Relaxed structures from a DFT study of Cl on O's site in a stack of amorphous SiO2 between Mo(110) electrodes with 1.8 more O per nm²

They can include metastable forms and reference structures, such as a clean host or a free molecule. Learned potentials proposed many of the starting structures, and made any amorphous part.

A periodic cell (ClMo80O87Si42), relaxed in r2SCAN:
210
Lattice="10.3305 0 0 -0.961 10.8722 0 0.6395 -0.0669 28.3016" pbc="T T T"
Mo 0.251 2.491 0.036
Mo 5.301 3.791 0.039
Mo 2.775 4.298 0.014
Mo 5.077 6.43 0.015
Mo 2.412 7.198 0.044
Mo 8.193 0.425 0.06
Mo 2.953 1.724 0.109
Mo 8.004 3.095 0.052
Mo 7.328 8.534 0.1
Mo 2.08 9.83 0.083
Mo -0.439 10.732 0.051
Mo 7.701 5.805 0.153
Mo 4.389 -0.002 2.158
Mo 9.372 1.383 2.213
Mo 6.742 2.089 2.202
Mo 4.145 2.74 2.231
Mo 1.454 3.444 2.219
Mo 9.147 4.107 2.24
Mo 6.508 4.795 2.209
Mo 3.863 5.476 2.173
Mo 1.204 6.155 2.219
Mo 8.914 6.822 2.207
Mo 6.219 7.524 2.182
Mo 3.627 8.178 2.201
Mo 0.973 8.89 2.18
Mo 8.678 9.54 2.175
Mo 6.015 10.26 2.192
Mo 1.69 0.738 2.267
Mo 8.19 0.384 4.428
Mo 5.554 1.05 4.435
Mo 2.898 1.72 4.442
Mo 7.956 3.089 4.441
Mo 2.661 4.448 4.438
Mo 7.701 5.813 4.44
Mo 5.051 6.486 4.43
Mo 2.423 7.172 4.425
Mo -0.222 7.853 4.433
Mo 7.464 8.538 4.418
Mo 4.829 9.201 4.413
Mo 2.182 9.888 4.437
Mo -0.471 10.583 4.439
Mo 0.246 2.438 4.47
Mo 5.305 3.766 4.455
Mo 0.02 5.146 4.472
Mo 4.373 0.037 6.61
Mo 6.274 7.528 6.614
Mo 1.001 8.883 6.629
Mo 1.681 0.746 6.692
Mo 9.386 1.407 6.726
Mo 6.737 2.078 6.698
Mo 4.088 2.761 6.692
Mo 1.453 3.439 6.682
Mo 9.131 4.134 6.703
Mo 6.499 4.775 6.655
Mo 3.838 5.488 6.666
Mo 1.216 6.149 6.71
Mo 8.891 6.865 6.665
Mo 3.628 8.171 6.67
Mo 8.677 9.57 6.691
Mo 6.038 10.213 6.653
Mo 5.145 6.478 8.748
Mo 2.182 9.907 8.747
Mo 5.578 1.012 8.755
Mo 2.959 1.642 8.78
Mo -0.034 5.1 8.815
Mo 7.69 5.932 8.782
Mo -0.247 7.899 8.837
Mo 4.837 9.271 8.759
Mo 8.241 0.465 8.852
Mo 0.174 2.562 8.935
Mo 7.834 3.091 8.9
Mo 5.226 3.918 8.949
Mo 2.593 4.361 8.942
Mo 2.492 7.279 8.935
Mo 7.357 8.589 8.943
Mo -0.406 10.407 8.915
O 1.853 2.733 10.045
O 9.346 6.303 10.325
O 9.808 0.703 10.406
O 4.119 6.955 10.537
O 6.424 3.171 10.616
Si 1.184 8.801 10.794
Si 4.264 5.342 10.906
O 7.082 8.54 10.902
O 2.688 5.036 11.379
Si 9.803 6.582 11.885
O 0.677 7.664 11.898
O 1.72 9.918 11.898
Si 9.799 0.627 12.036
Si 6.499 3.932 12.048
O 5.268 4.981 12.198
O 8.091 4.427 12.264
Si 7.643 8.633 12.387
O 0.223 5.225 12.464
O 0.913 0.958 12.624
O 8.859 1.798 12.639
O 8.461 10.033 12.578
Si 1.777 4.798 12.675
O 8.577 7.311 12.702
O 4.048 9.979 13.045
O 1.981 3.266 13.156
Si 8.34 3.161 13.312
Si 2.448 10.179 13.282
O 6.696 2.952 13.393
O 6.442 8.76 13.499
Si 1.789 1.757 13.681
O 3.108 0.827 13.844
O 2.363 5.695 13.887
Si 5.143 9.459 14.114
O 1.996 9.126 14.463
O 9.237 3.514 14.63
O 5.485 10.818 14.98
O 1.028 1.966 15.133
O 4.418 8.387 15.101
O 5.129 2.41 15.464
Si 2.345 5.443 15.469
Si 2.882 8.408 15.614
Si 0.13 3.211 15.665
Si 6.116 1.2 15.901
O 1.041 4.539 15.917
O 3.701 4.66 15.885
O 2.339 6.947 16.087
O 7.563 1.88 16.258
Si 4.784 3.645 16.463
O 6.212 4.339 16.913
O 2.844 9.36 16.934
O 9.814 2.717 17.135
Cl 8.014 10.548 17.309
O 5.564 0.733 17.361
O 5.292 6.73 17.361
Si 8.535 1.826 17.506
O 0.398 9.988 17.644
O 4.154 2.977 17.809
Si 6.406 5.617 17.891
O 7.987 5.991 18.1
Si 1.962 9.986 18.096
Si 4.581 1.538 18.385
O 3.277 0.619 18.543
Si 9.526 9.818 18.673
Si 4.486 6.615 18.809
O 8.956 8.345 18.78
O 2.942 6.114 18.91
O 7.945 1.764 18.995
O 0.227 6.324 19.139
Si 8.99 6.758 19.157
O 5.597 5.495 19.338
O 2.025 9.08 19.407
O 4.671 8.063 19.459
O 5.401 1.721 19.762
Si 1.656 6.107 19.938
O 9.697 10.651 20.024
Si 6.862 1.128 20.107
O 5.812 10.378 20.057
O 8.354 6.643 20.617
O 1.523 4.712 20.725
Si 5.157 9.012 20.663
Si 2.248 8.819 20.988
O 1.979 7.228 21.072
O 6.322 8.253 21.472
O 3.745 9.28 21.456
O 7.307 1.595 21.556
Si -0.279 10.461 21.653
Si 7.354 7.031 21.824
O 1.078 9.593 21.771
O 6.515 5.737 22.213
O 8.714 9.745 22.194
Si 1.328 4.233 22.263
O 0.972 0.947 22.448
O 10.302 3.331 22.367
O 2.551 3.226 22.675
O 8.231 7.445 23.114
Si 7.469 1.5 23.163
O 4.899 4.138 23.241
Si 10.391 1.996 23.31
O 1.311 5.491 23.276
O 9.01 1.175 23.493
Si 5.775 5.432 23.611
Si 8.388 8.976 23.604
O 6.478 0.419 23.828
O 7.24 2.956 23.766
Si 3.602 3.447 23.887
O 4.852 6.661 24.057
O 7.052 9.348 24.423
O 9.724 9.223 24.48
O 4.349 9.069 24.668
O 4.043 2.169 24.765
O 0.56 2.482 24.766
O 6.837 5.192 24.826
O 2.991 4.495 24.948
Si 1.798 5.586 24.861
Si 5.638 10.047 24.883
O 2.457 7.09 25.021
Si 4.038 7.541 25.142
Si 7.264 3.681 25.203
O 0.466 5.02 25.655
O 8.689 3.484 25.937
O 6.102 3.026 26.136
Si 10.402 3.408 26.081
Si 9.839 9.298 26.085
Si 4.529 2.34 26.352
O 5.663 10.464 26.441
O 4.603 7.397 26.681
O 9.216 7.929 26.724
O 9.09 10.604 26.7
O 1.001 9.38 26.774
O 2.416 5.569 27.194
Mo 5.483 9.088 28.146
Mo 6.164 0.85 28.251
Mo 0.721 5.136 28.283
Mo 0.35 7.694 28.297

A periodic cell (ClMo80O87Si42), relaxed in r2SCAN:
210
Lattice="10.3305 0 0 -0.961 10.8722 0 0.6395 -0.0669 28.3016" pbc="T T T"
Mo 0.261 2.469 0.011
Mo 5.343 3.807 0.047
Mo 2.79 4.326 0.034
Mo 5.125 6.474 0.023
Mo 2.449 7.226 0.04
Mo 7.384 8.592 0.025
Mo -0.438 10.701 0.027
Mo 8.172 0.487 0.119
Mo 2.953 1.753 0.1
Mo 8.012 3.132 0.051
Mo 7.758 5.9 0.099
Mo -0.1 7.811 0.051
Mo 2.121 9.898 0.157
Mo 4.4 0.025 2.169
Mo 9.391 1.409 2.209
Mo 6.751 2.129 2.224
Mo 4.158 2.762 2.237
Mo 1.467 3.459 2.216
Mo 9.159 4.137 2.226
Mo 6.529 4.823 2.21
Mo 3.887 5.496 2.174
Mo 1.229 6.165 2.23
Mo 8.924 6.844 2.193
Mo 6.25 7.545 2.176
Mo 3.648 8.198 2.209
Mo 0.996 8.904 2.22
Mo 8.699 9.558 2.169
Mo 6.036 10.277 2.187
Mo 1.692 0.756 2.264
Mo 8.208 0.409 4.433
Mo 5.573 1.079 4.443
Mo 2.918 1.745 4.446
Mo 7.979 3.117 4.439
Mo 2.682 4.47 4.439
Mo 7.722 5.841 4.436
Mo 5.071 6.516 4.431
Mo 2.447 7.19 4.435
Mo -0.205 7.88 4.438
Mo 7.48 8.563 4.418
Mo 4.844 9.23 4.424
Mo 2.202 9.913 4.447
Mo 0.264 2.462 4.472
Mo 5.321 3.801 4.457
Mo 0.036 5.172 4.467
Mo -0.454 10.614 4.451
Mo 4.385 0.06 6.618
Mo 6.29 7.551 6.617
Mo 1.017 8.904 6.635
Mo 1.694 0.767 6.699
Mo 9.398 1.436 6.729
Mo 6.749 2.103 6.697
Mo 4.1 2.783 6.7
Mo 1.466 3.464 6.685
Mo 9.145 4.159 6.704
Mo 6.513 4.797 6.656
Mo 3.854 5.512 6.675
Mo 1.23 6.173 6.709
Mo 8.904 6.887 6.665
Mo 3.647 8.195 6.674
Mo 8.691 9.594 6.697
Mo 6.056 10.239 6.661
Mo 5.596 1.038 8.765
Mo 2.977 1.668 8.785
Mo -0.022 5.126 8.818
Mo 7.707 5.955 8.783
Mo 5.157 6.5 8.753
Mo -0.236 7.922 8.842
Mo 4.853 9.297 8.764
Mo 2.202 9.933 8.752
Mo 8.253 0.499 8.854
Mo 0.191 2.589 8.935
Mo 7.854 3.112 8.905
Mo 2.606 4.388 8.945
Mo 2.504 7.303 8.943
Mo 7.374 8.608 8.944
Mo -0.392 10.431 8.911
Mo 5.241 3.946 8.956
O 1.867 2.756 10.048
O 9.355 6.326 10.328
O 9.819 0.714 10.408
O 4.135 6.978 10.544
O 6.433 3.191 10.619
Si 1.197 8.802 10.798
Si 4.275 5.364 10.912
O 7.092 8.568 10.904
O 2.697 5.062 11.38
Si 9.807 6.598 11.89
O 0.683 7.68 11.913
O 1.729 9.931 11.893
Si 9.805 0.641 12.037
Si 6.503 3.949 12.053
O 5.274 4.997 12.207
O 8.094 4.446 12.272
Si 7.648 8.652 12.391
O 0.226 5.237 12.462
O 0.921 0.975 12.622
O 8.867 1.816 12.635
O 8.464 10.051 12.59
Si 1.782 4.815 12.673
O 8.58 7.327 12.705
O 4.053 9.991 13.046
O 1.993 3.283 13.153
Si 8.344 3.175 13.314
Si 2.453 10.194 13.279
O 6.701 2.963 13.395
O 6.444 8.77 13.502
Si 1.797 1.774 13.677
O 3.116 0.843 13.84
O 2.359 5.712 13.888
Si 5.146 9.472 14.116
O 1.998 9.143 14.463
O 9.239 3.525 14.634
O 5.49 10.829 14.983
O 1.038 1.983 15.13
O 4.417 8.406 15.108
O 5.126 2.413 15.46
Si 2.341 5.457 15.468
Si 2.88 8.424 15.615
Si 0.134 3.222 15.666
Si 6.118 1.211 15.904
O 1.038 4.554 15.92
O 3.694 4.666 15.88
O 2.34 6.961 16.088
O 7.565 1.891 16.264
Si 4.768 3.643 16.46
O 6.196 4.33 16.921
O 2.832 9.37 16.941
O 9.821 2.718 17.135
O 5.283 6.727 17.325
Cl 7.995 10.545 17.323
O 5.564 0.745 17.364
Si 8.541 1.832 17.508
O 0.391 10.057 17.637
O 4.123 2.97 17.797
Si 6.4 5.625 17.87
O 7.985 5.993 18.058
Si 1.951 9.996 18.102
Si 4.584 1.548 18.392
O 3.306 0.603 18.595
O 9 8.33 18.738
Si 9.529 9.82 18.667
Si 4.472 6.631 18.772
O 2.937 6.102 18.886
O 7.957 1.78 19
O 0.221 6.28 19.133
Si 8.993 6.745 19.122
O 5.598 5.537 19.324
O 4.626 8.099 19.389
O 1.945 9.06 19.399
O 5.416 1.773 19.755
Si 1.658 6.078 19.923
O 5.78 10.402 20.028
O 9.675 10.622 20.04
Si 6.862 1.15 20.102
O 8.325 6.637 20.568
Si 5.122 9.028 20.607
O 1.548 4.682 20.715
Si 2.217 8.795 20.974
O 1.979 7.2 21.055
O 6.291 8.254 21.394
O 3.715 9.281 21.414
O 7.311 1.587 21.559
Si -0.296 10.429 21.666
Si 7.297 7.016 21.753
O 1.05 9.546 21.785
O 6.434 5.738 22.142
O 8.696 9.726 22.219
O 10.315 3.299 22.344
Si 1.344 4.2 22.252
O 0.967 0.911 22.463
O 2.566 3.198 22.678
O 8.155 7.407 23.059
Si 7.465 1.496 23.167
Si 10.388 1.977 23.305
O 4.905 4.131 23.252
O 1.312 5.458 23.265
O 9.004 1.159 23.499
Si 5.766 5.444 23.581
Si 8.312 8.92 23.587
O 6.458 0.427 23.829
O 7.252 2.955 23.763
Si 3.614 3.427 23.894
O 4.846 6.666 24.057
O 6.975 9.307 24.386
O 9.613 9.075 24.529
O 6.884 5.231 24.75
O 4.295 9.076 24.659
O 4.065 2.157 24.776
O 0.55 2.478 24.757
Si 1.802 5.567 24.847
O 2.993 4.478 24.947
Si 5.591 10.044 24.873
O 2.446 7.075 25.009
Si 4.02 7.543 25.139
Si 7.279 3.724 25.177
O 0.484 5.015 25.664
O 8.693 3.519 25.93
O 6.086 3.14 26.114
Si 10.404 3.402 26.079
Si 9.748 9.021 26.123
Si 4.571 2.353 26.358
O 5.65 10.452 26.43
O 4.591 7.415 26.678
O 0.899 9.3 26.726
O 9.256 7.6 26.784
O 8.808 10.126 26.897
O 2.456 5.577 27.196
Mo 5.522 9.116 28.141
Mo 6.161 0.883 28.249
Mo 0.767 5.111 28.282

A periodic cell (ClMo80O87Si42), relaxed in r2SCAN:
210
Lattice="10.3305 0 0 -0.961 10.8722 0 0.6395 -0.0669 28.3016" pbc="T T T"
Mo 0.26 2.47 0.011
Mo 5.342 3.807 0.049
Mo 2.79 4.325 0.035
Mo 5.124 6.474 0.025
Mo 2.451 7.226 0.043
Mo 7.385 8.591 0.029
Mo -0.439 10.701 0.031
Mo 8.171 0.489 0.121
Mo 2.952 1.753 0.103
Mo 8.013 3.132 0.053
Mo 7.758 5.901 0.101
Mo -0.098 7.814 0.053
Mo 2.121 9.897 0.16
Mo 4.4 0.025 2.171
Mo 9.39 1.41 2.211
Mo 6.75 2.129 2.227
Mo 4.157 2.762 2.238
Mo 1.467 3.459 2.219
Mo 9.158 4.137 2.228
Mo 6.528 4.822 2.212
Mo 3.886 5.496 2.176
Mo 1.228 6.165 2.233
Mo 8.922 6.844 2.195
Mo 6.249 7.545 2.178
Mo 3.647 8.198 2.213
Mo 0.995 8.903 2.224
Mo 8.698 9.558 2.172
Mo 6.035 10.277 2.189
Mo 1.691 0.756 2.266
Mo 8.207 0.409 4.435
Mo 5.572 1.079 4.445
Mo 2.917 1.745 4.448
Mo 7.978 3.117 4.441
Mo 2.682 4.47 4.442
Mo 7.721 5.841 4.439
Mo 5.069 6.515 4.433
Mo 2.447 7.19 4.438
Mo -0.206 7.88 4.441
Mo 7.479 8.563 4.42
Mo 4.843 9.229 4.426
Mo 2.201 9.913 4.449
Mo 0.263 2.462 4.474
Mo 5.32 3.801 4.459
Mo 0.035 5.172 4.469
Mo -0.455 10.613 4.453
Mo 4.384 0.06 6.621
Mo 6.289 7.551 6.62
Mo 1.016 8.903 6.638
Mo 1.693 0.767 6.701
Mo 9.396 1.436 6.731
Mo 6.747 2.103 6.7
Mo 4.099 2.782 6.703
Mo 1.465 3.463 6.687
Mo 9.144 4.158 6.706
Mo 6.512 4.797 6.658
Mo 3.854 5.511 6.679
Mo 1.229 6.172 6.711
Mo 8.903 6.886 6.667
Mo 3.646 8.195 6.677
Mo 8.69 9.594 6.699
Mo 6.055 10.239 6.663
Mo 5.597 1.039 8.768
Mo 2.977 1.668 8.786
Mo -0.024 5.126 8.82
Mo 7.705 5.954 8.785
Mo 5.155 6.499 8.756
Mo -0.238 7.922 8.844
Mo 4.852 9.297 8.766
Mo 2.202 9.934 8.755
Mo 8.252 0.497 8.855
Mo 0.189 2.588 8.937
Mo 7.853 3.114 8.908
Mo 2.604 4.387 8.947
Mo 2.502 7.302 8.945
Mo 7.373 8.608 8.945
Mo -0.393 10.432 8.911
Mo 5.24 3.945 8.958
O 1.865 2.754 10.049
O 9.352 6.327 10.329
O 9.822 0.719 10.408
O 4.13 6.975 10.548
O 6.433 3.188 10.622
Si 1.196 8.796 10.798
Si 4.272 5.361 10.914
O 7.083 8.558 10.903
O 2.693 5.056 11.38
Si 9.805 6.598 11.891
O 0.682 7.678 11.918
O 1.732 9.931 11.884
Si 9.803 0.641 12.036
Si 6.501 3.946 12.056
O 5.269 4.992 12.21
O 8.091 4.449 12.276
Si 7.641 8.648 12.389
O 0.221 5.235 12.461
O 0.918 0.959 12.632
O 8.871 1.822 12.633
O 8.451 10.052 12.582
Si 1.776 4.81 12.671
O 8.578 7.328 12.705
O 4.052 9.992 13.043
O 1.979 3.277 13.151
Si 8.345 3.177 13.315
Si 2.452 10.193 13.273
O 6.702 2.96 13.397
O 6.442 8.766 13.504
Si 1.793 1.769 13.68
O 3.116 0.842 13.837
O 2.355 5.706 13.886
Si 5.142 9.469 14.114
O 1.992 9.14 14.453
O 9.24 3.524 14.637
O 5.488 10.825 14.984
O 1.038 1.979 15.135
O 4.41 8.402 15.102
O 5.126 2.415 15.457
Si 2.341 5.454 15.466
Si 2.873 8.422 15.607
Si 0.133 3.218 15.67
Si 6.114 1.209 15.9
O 1.041 4.548 15.924
O 3.7 4.671 15.873
O 2.334 6.96 16.083
O 7.561 1.887 16.263
Si 4.778 3.652 16.451
O 6.209 4.341 16.901
O 2.824 9.372 16.93
O 9.815 2.716 17.138
O 5.292 6.734 17.321
Cl 7.991 10.546 17.341
O 5.556 0.744 17.359
Si 8.532 1.834 17.511
O 0.38 10.009 17.648
O 4.143 2.989 17.797
Si 6.41 5.63 17.86
O 7.993 5.998 18.056
Si 1.946 10.001 18.093
Si 4.57 1.552 18.377
O 3.267 0.632 18.539
Si 9.519 9.815 18.686
Si 4.484 6.632 18.769
O 8.967 8.335 18.789
O 2.946 6.11 18.883
O 7.938 1.789 19
O 0.231 6.301 19.124
Si 8.995 6.741 19.132
O 5.607 5.53 19.314
O 4.646 8.095 19.395
O 2 9.097 19.408
O 5.388 1.744 19.754
Si 1.665 6.09 19.918
O 5.796 10.399 20.034
O 9.693 10.633 20.046
Si 6.846 1.149 20.102
O 8.341 6.591 20.582
Si 5.146 9.021 20.612
O 1.549 4.696 20.71
O 1.984 7.215 21.048
Si 2.244 8.807 20.98
O 6.328 8.249 21.382
O 3.746 9.268 21.433
O 7.278 1.602 21.559
Si -0.276 10.435 21.673
Si 7.314 7.001 21.758
O 1.079 9.563 21.788
Si 1.344 4.209 22.246
O 6.434 5.738 22.152
O 8.721 9.717 22.218
O 10.318 3.304 22.333
O 0.977 0.917 22.472
O 2.565 3.208 22.674
O 8.169 7.401 23.064
Si 7.458 1.505 23.164
Si 10.385 1.983 23.298
O 4.906 4.13 23.259
O 1.309 5.467 23.259
O 9.001 1.161 23.469
Si 5.762 5.446 23.589
Si 8.321 8.918 23.584
O 6.459 0.436 23.837
O 7.263 2.964 23.768
Si 3.609 3.432 23.896
O 4.84 6.668 24.057
O 6.978 9.31 24.372
O 9.615 9.075 24.535
O 4.298 9.08 24.662
O 4.056 2.161 24.778
O 0.535 2.485 24.753
O 6.875 5.234 24.763
Si 1.796 5.574 24.842
O 2.987 4.484 24.945
Si 5.597 10.046 24.873
O 2.442 7.08 25.009
Si 4.017 7.547 25.14
Si 7.276 3.726 25.186
O 0.48 5.021 25.66
O 8.69 3.527 25.942
O 6.087 3.128 26.117
Si 10.402 3.409 26.08
Si 9.746 9.02 26.128
Si 4.564 2.354 26.36
O 5.661 10.45 26.431
O 4.588 7.415 26.679
O 0.897 9.3 26.73
O 9.256 7.598 26.788
O 8.805 10.125 26.901
O 2.454 5.579 27.2
Mo 5.519 9.116 28.143
Mo 6.162 0.883 28.25
Mo 0.768 5.113 28.288

A periodic cell (ClMo80O87Si42), relaxed in r2SCAN:
210
Lattice="10.3305 0 0 -0.961 10.8722 0 0.6395 -0.0669 28.3016" pbc="T T T"
Mo 0.269 2.476 0.014
Mo 5.364 3.825 0.042
Mo 2.801 4.335 0.037
Mo 5.132 6.488 0.031
Mo 2.453 7.238 0.041
Mo 7.369 8.617 0.044
Mo -0.427 10.7 0.009
Mo 8.179 0.493 0.119
Mo 2.958 1.77 0.099
Mo 8.015 3.159 0.057
Mo 7.781 5.928 0.079
Mo -0.057 7.854 0.064
Mo 2.142 9.929 0.178
Mo 4.408 0.042 2.177
Mo 9.406 1.421 2.204
Mo 6.764 2.145 2.227
Mo 4.168 2.776 2.24
Mo 1.477 3.471 2.216
Mo 9.166 4.153 2.222
Mo 6.537 4.835 2.217
Mo 3.898 5.508 2.175
Mo 1.239 6.175 2.236
Mo 8.929 6.856 2.192
Mo 6.258 7.553 2.185
Mo 3.658 8.211 2.215
Mo 1.003 8.915 2.228
Mo 8.708 9.574 2.173
Mo 6.045 10.295 2.194
Mo 1.7 0.768 2.265
Mo 8.22 0.423 4.437
Mo 2.93 1.759 4.448
Mo 7.993 3.13 4.439
Mo 2.695 4.483 4.443
Mo 7.734 5.855 4.438
Mo 5.081 6.531 4.435
Mo 2.459 7.203 4.44
Mo -0.193 7.894 4.442
Mo 7.492 8.578 4.422
Mo 4.855 9.245 4.429
Mo 5.585 1.095 4.45
Mo 0.275 2.476 4.472
Mo 5.333 3.816 4.458
Mo 0.047 5.186 4.467
Mo 2.215 9.927 4.453
Mo -0.443 10.627 4.454
Mo 4.396 0.073 6.624
Mo 6.304 7.565 6.62
Mo 1.03 8.915 6.64
Mo 1.706 0.78 6.702
Mo 9.41 1.448 6.73
Mo 6.761 2.116 6.7
Mo 4.112 2.796 6.706
Mo 1.48 3.476 6.685
Mo 9.158 4.171 6.704
Mo 6.527 4.81 6.656
Mo 3.868 5.525 6.677
Mo 1.243 6.185 6.712
Mo 8.917 6.9 6.667
Mo 3.659 8.21 6.68
Mo 8.704 9.607 6.701
Mo 6.069 10.253 6.667
Mo 5.613 1.051 8.774
Mo 2.99 1.683 8.788
Mo -0.007 5.137 8.818
Mo 7.724 5.966 8.784
Mo 5.176 6.514 8.752
Mo -0.22 7.935 8.847
Mo 4.866 9.312 8.773
Mo 2.213 9.948 8.762
Mo 8.267 0.513 8.857
Mo 0.206 2.603 8.934
Mo 7.872 3.125 8.907
Mo 2.522 7.321 8.944
Mo -0.375 10.443 8.911
Mo 5.255 3.96 8.955
Mo 2.626 4.404 8.95
Mo 7.386 8.621 8.953
O 1.882 2.776 10.05
O 9.368 6.332 10.325
O 9.839 0.717 10.402
O 4.171 7.005 10.542
O 6.441 3.188 10.612
Si 1.22 8.792 10.808
Si 4.307 5.389 10.911
O 7.116 8.567 10.911
O 2.719 5.106 11.361
Si 9.822 6.588 11.89
O 0.698 7.668 11.918
O 1.743 9.909 11.917
Si 9.837 0.636 12.032
Si 6.524 3.944 12.048
O 5.303 5.005 12.202
O 8.122 4.425 12.255
O 0.249 5.226 12.446
Si 7.679 8.649 12.397
O 0.952 0.996 12.599
O 8.868 1.784 12.626
O 8.524 10.034 12.573
Si 1.811 4.823 12.653
O 8.594 7.313 12.707
O 4.082 9.966 13.033
O 2.063 3.291 13.095
Si 8.367 3.154 13.304
Si 2.492 10.201 13.282
O 6.72 2.959 13.388
O 6.481 8.79 13.51
Si 1.85 1.793 13.64
O 3.17 0.862 13.798
O 2.375 5.713 13.882
Si 5.191 9.513 14.119
O 2.043 9.2 14.519
O 9.28 3.498 14.605
O 6.489 0.029 14.921
O 1.12 2.012 15.093
O 4.463 8.474 15.15
O 5.144 2.44 15.453
Si 2.334 5.453 15.461
Si 2.925 8.431 15.633
Si 0.163 3.196 15.658
Si 6.18 1.262 15.88
O 1.023 4.569 15.908
O 3.664 4.645 15.905
O 2.37 6.966 16.071
O 7.572 1.982 16.295
Si 4.757 3.637 16.47
O 6.152 4.378 16.937
O 2.849 9.297 17.038
O 9.886 2.635 17.091
Cl 8.081 10.506 17.068
O 5.594 0.731 17.313
O 5.196 6.765 17.282
Si 8.659 1.627 17.421
O 0.47 10.379 17.671
O 4.129 2.915 17.8
Si 6.348 5.7 17.838
O 7.921 6.128 17.993
Si 2.02 10.112 18.09
Si 4.748 1.565 18.419
Si 4.379 6.647 18.717
O 9.25 8.357 18.697
O 3.592 0.507 18.833
O 2.867 6.042 18.827
Si -0.251 9.683 18.943
O 8.144 1.609 18.964
O 0.14 6.149 19.126
Si 8.972 6.788 19.068
O 5.556 5.635 19.305
O 4.401 8.135 19.325
O 1.467 9.174 19.418
O 5.654 1.916 19.699
Si 1.597 5.987 19.869
O 5.67 10.401 19.971
Si 7.018 1.116 20.057
O 9.707 10.616 20.184
O 8.229 6.776 20.484
Si 4.975 9.056 20.525
O 1.546 4.628 20.717
O 1.902 7.185 20.936
Si 2.048 8.774 20.996
O 6.103 8.247 21.336
O 3.533 9.344 21.289
O 7.481 1.452 21.545
Si 7.171 7.052 21.67
Si -0.36 10.416 21.811
O 0.923 9.42 21.922
O 6.364 5.738 22.062
Si 1.347 4.159 22.261
O 8.585 9.778 22.312
O 10.324 3.255 22.387
O 0.985 0.863 22.621
O 2.569 3.163 22.688
O 8.022 7.418 22.987
Si 7.5 1.457 23.165
O 4.881 4.141 23.235
O 1.323 5.444 23.242
Si 10.406 1.973 23.406
Si 5.752 5.452 23.532
O 9.015 1.184 23.644
Si 8.223 8.877 23.623
O 7.2 2.925 23.709
O 6.471 0.389 23.8
Si 3.615 3.417 23.903
O 4.854 6.677 24.045
O 9.546 8.935 24.541
O 6.922 9.253 24.47
O 6.908 5.229 24.66
O 4.25 9.081 24.654
O 4.089 2.158 24.784
O 0.61 2.513 24.821
Si 1.802 5.565 24.831
O 2.984 4.47 24.947
Si 5.548 10.042 24.888
O 2.446 7.068 24.987
Si 7.278 3.722 25.112
Si 4.016 7.54 25.133
O 0.481 5.052 25.659
O 8.697 3.532 25.855
O 6.097 3.186 26.092
Si 10.388 3.451 26.102
Si 9.699 8.96 26.135
Si 4.601 2.373 26.366
O 5.596 10.472 26.435
O 4.588 7.421 26.671
O 0.858 9.251 26.696
O 9.206 7.556 26.842
O 8.789 10.106 26.885
O 2.471 5.586 27.199
Mo 5.53 9.131 28.149
Mo 6.168 0.903 28.253
Mo 0.782 5.127 28.284
